Relaxed structures: P-3m1 Li2CeP2(0001) on R3m InSe(0001)

1 cell of Li2CeP2(0001) on 1 of InSe(0001), with [1-210] along [1-210]; the film is strained by −2.8% and −2.8% in the plane and +1.7% along its normal. The learned potential PET-MAD placed the film on the substrate, for up to three pairs of terminations. DFT then relaxed up to 6 Å on each side of the interface, with the rest of the substrate held and the rest of the film rigid, and the same atoms of each slab alone.

The interface (4 Ce, 6 In, 8 Li, 8 P and 6 Se atoms), relaxed in r2SCAN+rVV10:
32
Lattice="4.022 0 0 -2.011 3.4832 0 0 0 64" pbc="T T F"
Se 0.005 0.006 7.019
In 0.005 2.328 8.292
In 0 2.322 11.088
Se 0 0 12.358
Se 0 2.322 15.462
In 2.011 1.161 16.732
In 2.011 1.161 19.52
Se 0 2.322 20.791
Se 2.011 1.161 23.895
In 0 0 25.155
In -2.008 3.479 27.944
Se 2.014 1.157 29.203
Li 2.013 1.149 31.844
P 0.003 2.309 32.766
Ce 2.013 3.47 34.359
P 2.013 1.148 35.959
Li 0.002 2.308 36.94
Li 2.013 1.147 38.539
P 0.002 2.308 39.526
Ce 2.013 3.469 41.111
P 2.014 1.147 42.697
Li 0.002 2.308 43.683
Li 2.013 1.147 45.282
P 0.002 2.308 46.269
Ce 2.013 3.469 47.855
P 2.014 1.147 49.44
Li 0.002 2.308 50.426
Li 2.013 1.147 52.026
P 0.002 2.311 52.978
Ce 2.012 3.475 54.553
P 2.012 1.154 56.151
Li 0 2.316 57.037

The strained slab of P-3m1 Li2CeP2(0001) alone (4 Ce, 8 Li and 8 P atoms), relaxed in r2SCAN+rVV10:
20
Lattice="4.022 0 0 -2.011 3.4832 0 0 0 38.4" pbc="T T F"
Li 2.015 1.145 6.589
P 0.004 2.305 7.49
Ce 2.014 3.465 9.091
P 2.013 1.143 10.683
Li 0.002 2.303 11.659
Li 2.012 1.142 13.258
P 0.001 2.303 14.245
Ce 2.012 3.464 15.831
P 2.013 1.141 17.416
Li 0.002 2.303 18.402
Li 2.012 1.142 20.002
P 0.001 2.303 20.989
Ce 2.012 3.464 22.574
P 2.013 1.141 24.159
Li 0.002 2.303 25.145
Li 2.012 1.142 26.745
P 0.001 2.305 27.697
Ce 2.011 3.469 29.272
P 2.011 1.148 30.871
Li -0.001 2.311 31.756
